Relaxed structures from a DFT study of the aqueous equilibrium [ReO3F(H2O)2] ⇌ [ReO3F(OH)]⁻ + H2O + H⁺

They can include metastable forms and fragments. Learned potentials proposed many of the starting structures.

A dissolved species (1 F, 4 H, 5 O and 1 Re atoms, singlet), relaxed in B3LYP-D4 in a continuum of water:
11
pbc="F F F"
Re 0.382 1.011 0.023
F 0.601 0.001 1.685
O 2.025 1.477 -0.098
O -0.177 1.05 -1.603
O -0.377 2.361 0.753
O -1.584 -0.134 0.311
O 1.022 -1.102 -0.595
H -1.619 -0.706 1.098
H -1.839 -0.694 -0.442
H 1.099 -1.737 0.138
H 0.466 -1.528 -1.27

A dissolved species (1 F, 2 H, 4 O and 1 Re atoms, singlet), relaxed in B3LYP-D4 in a continuum of water:
8
pbc="F F F"
Re -0.674 -0.449 0.379
F 0.92 -1.251 1.012
O -1.044 1.147 0.86
O -1.211 -0.696 -1.223
O 1.117 0.518 -0.759
O -1.72 -1.419 1.319
H 0.837 1.196 -1.398
H 1.776 0.953 -0.19

A dissolved species with 12 outer waters (1 F, 28 H, 17 O and 1 Re atoms, singlet), relaxed in B3LYP-D4 in a continuum of water:
47
pbc="F F F"
Re 2.616 0.125 0.127
F 2.479 -0.125 2.073
O 4.283 -0.277 0.092
O 2.129 -0.109 -1.522
O 2.614 1.837 0.287
O 0.439 0.153 0.494
O 2.166 -2.023 0.398
H 0.12 0.015 1.437
H -0.11 -0.492 -0.06
H 1.633 -2.249 1.219
H 1.713 -2.481 -0.364
O 0.74 -2.619 2.555
H 0.195 -1.82 2.746
H 0.102 -3.331 2.393
O 2.09 -1.925 -3.642
H 2.166 -1.178 -3.012
H 1.506 -1.602 -4.346
O -0.167 2.064 4.07
H -0.913 2.569 4.426
H 0.19 2.618 3.328
O -3.223 1.561 -0.573
H -2.957 1.117 -1.414
H -4.048 2.03 -0.767
O 0.873 -3.243 -1.617
H 0.89 -4.211 -1.661
H 1.281 -2.91 -2.457
O -0.663 2.6 -0.195
H -0.281 1.734 0.074
H -1.626 2.416 -0.264
O -0.697 -0.284 2.823
H -1.589 -0.294 2.4
H -0.603 0.561 3.334
O 0.243 1.719 -2.713
H -0.034 2.198 -1.899
H 0.915 1.086 -2.388
O -1.098 -1.503 -0.817
H -0.515 -2.214 -1.168
H -1.452 -1.007 -1.592
O -2.043 0.249 -2.695
H -1.215 0.779 -2.841
H -2.405 0.056 -3.573
O -2.899 -0.598 1.205
H -2.347 -1.113 0.582
H -3.115 0.209 0.686
O 0.826 3.509 1.96
H 1.618 3.048 1.63
H 0.172 3.352 1.241

A dissolved species with 12 outer waters (1 F, 28 H, 17 O and 1 Re atoms, singlet), relaxed in B3LYP-D4 in a continuum of water:
47
pbc="F F F"
Re -0.2 3.324 1.75
F -0.016 2.184 3.341
O 1.486 3.439 1.464
O -0.905 3.698 0.217
O -0.564 4.71 2.695
O -2.33 2.619 2.186
O -0.129 1.26 0.919
H -2.426 2.243 3.077
H -2.623 1.906 1.55
H 0.243 0.558 1.534
H -1.044 0.946 0.64
O -3.072 1.482 -2.216
H -2.217 1.954 -2.392
H -3.069 0.726 -2.822
O 0.503 -3.222 -0.93
H 0.172 -3.154 -0.006
H 1.323 -2.676 -0.948
O 0.861 -0.668 2.421
H 0.864 -0.436 3.362
H 1.817 -0.811 2.164
O -1.078 -1.306 -2.087
H -1.779 -1.114 -1.444
H -0.572 -2.061 -1.69
O -0.604 -2.809 1.594
H -0.077 -2.062 1.976
H -0.581 -3.516 2.256
O -3.065 -1.923 0.756
H -2.195 -2.284 1.056
H -3.273 -2.407 -0.058
O 3.347 -1.118 1.55
H 3.925 -0.344 1.628
H 3.169 -1.214 0.576
O 0.863 0.594 -1.648
H 0.144 -0.059 -1.847
H 0.664 0.876 -0.73
O 2.646 -1.443 -1.037
H 3.344 -1.574 -1.721
H 2.113 -0.663 -1.323
O -0.677 2.805 -2.453
H -0.052 2.06 -2.307
H -0.735 3.224 -1.571
O -2.631 0.717 0.354
H -2.842 0.952 -0.587
H -2.85 -0.242 0.48
O 4.643 -1.901 -2.894
H 5.185 -1.116 -3.073
H 4.294 -2.155 -3.763

A dissolved species (1 F, 1 H, 4 O and 1 Re atoms, charge -1, singlet), relaxed in B3LYP-D4 in a continuum of water:
7
pbc="F F F"
Re -0.112 0.351 -0.333
F -1.042 -0.506 1.276
O 1.169 -0.945 0.334
O 1.053 0.746 -1.543
O -1.481 -0.114 -1.272
O -0.38 1.873 0.433
H 0.792 -1.406 1.104

A dissolved species (1 F, 1 H, 4 O and 1 Re atoms, charge -1, singlet), relaxed in B3LYP-D4 in a continuum of water:
7
pbc="F F F"
Re -0.267 -0.005 -0.135
F -2.097 -0.61 -0.696
O -0.519 1.356 -1.176
O 0.311 -1.511 -0.766
O 1.478 0.669 0.333
O -0.878 -0.008 1.486
H 1.973 0.109 0.955

A dissolved species with 12 outer waters (1 F, 25 H, 16 O and 1 Re atoms, charge -1, singlet), relaxed in B3LYP-D4 in a continuum of water:
43
pbc="F F F"
Re 2.02 -1.848 -1.18
F 0.26 -2.939 -0.722
O 1.88 -1.632 0.696
O 3.424 -0.846 -1.236
O 2.601 -3.344 -1.798
O 0.981 -1.061 -2.315
H 1.102 -1.971 1.24
O -0.387 1.391 -2.444
H 0.168 0.588 -2.499
H 0.226 2.151 -2.262
O -3.884 -1.135 -1.36
H -4.724 -0.953 -0.912
H -3.643 -0.287 -1.811
O -0.051 -2.22 2.41
H 0.102 -1.472 3.039
H -0.856 -1.976 1.91
O 3.209 1.979 -0.445
H 3.381 1.122 -0.877
H 2.653 1.729 0.33
O -1.769 -1.504 0.338
H -1.106 -2.021 -0.17
H -2.57 -1.438 -0.238
O -0.485 3.862 0.582
H -0.736 2.919 0.671
H 0.015 4.063 1.388
O -0.895 1.095 0.29
H -1.231 0.169 0.39
H -0.753 1.192 -0.679
O 0.555 -0.013 3.951
H -0.215 0.494 4.249
H 0.904 0.484 3.172
O 1.196 3.46 -1.656
H 1.963 2.96 -1.286
H 0.654 3.689 -0.867
O -3.117 1.167 -2.648
H -2.14 1.288 -2.579
H -3.496 1.951 -2.224
O 0.282 -4.838 1.228
H 0.197 -4.176 1.936
H 0.293 -4.272 0.427
O 1.528 1.003 1.557
H 0.657 1.095 1.09
H 1.806 0.095 1.309

A dissolved species with 12 outer waters (1 F, 25 H, 16 O and 1 Re atoms, charge -1, singlet), relaxed in B3LYP-D4 in a continuum of water:
43
pbc="F F F"
Re 1.297 1.733 0.665
F -0.621 1.334 1.515
O 0.735 0.197 -0.289
O 2.805 1.786 -0.173
O 0.621 3.275 0.323
O 1.813 1.605 2.309
H -0.252 -0.024 -0.454
O 1.5 -2.104 1.269
H 1.238 -1.368 0.68
H 2.191 -1.699 1.847
O 4.765 -0.321 0.327
H 4.199 0.431 0.069
H 4.368 -1.096 -0.139
O 3.454 -0.769 2.732
H 2.936 0.055 2.804
H 4.02 -0.613 1.938
O -2.831 1.852 0.132
H -2.054 1.774 0.732
H -3.563 1.369 0.586
O -0.783 -1.101 2.721
H -0.012 -1.563 2.33
H -0.728 -0.196 2.34
O -1.381 0.377 -3.565
H -1.645 1.278 -3.252
H -2.071 0.113 -4.193
O -2.896 -1.883 1.117
H -2.172 -1.677 1.759
H -2.522 -1.58 0.264
O -4.631 0.227 1.448
H -5.452 0.024 0.975
H -4.072 -0.587 1.355
O 2.09 -0.709 -2.524
H 1.412 -1.065 -3.118
H 1.585 -0.325 -1.771
O -2.023 2.76 -2.366
H -2.694 3.329 -2.772
H -2.403 2.49 -1.498
O -1.667 -0.417 -0.966
H -2.187 0.369 -0.674
H -1.593 -0.306 -1.947
O 3.451 -2.472 -0.86
H 2.973 -1.941 -1.539
H 2.799 -2.561 -0.134
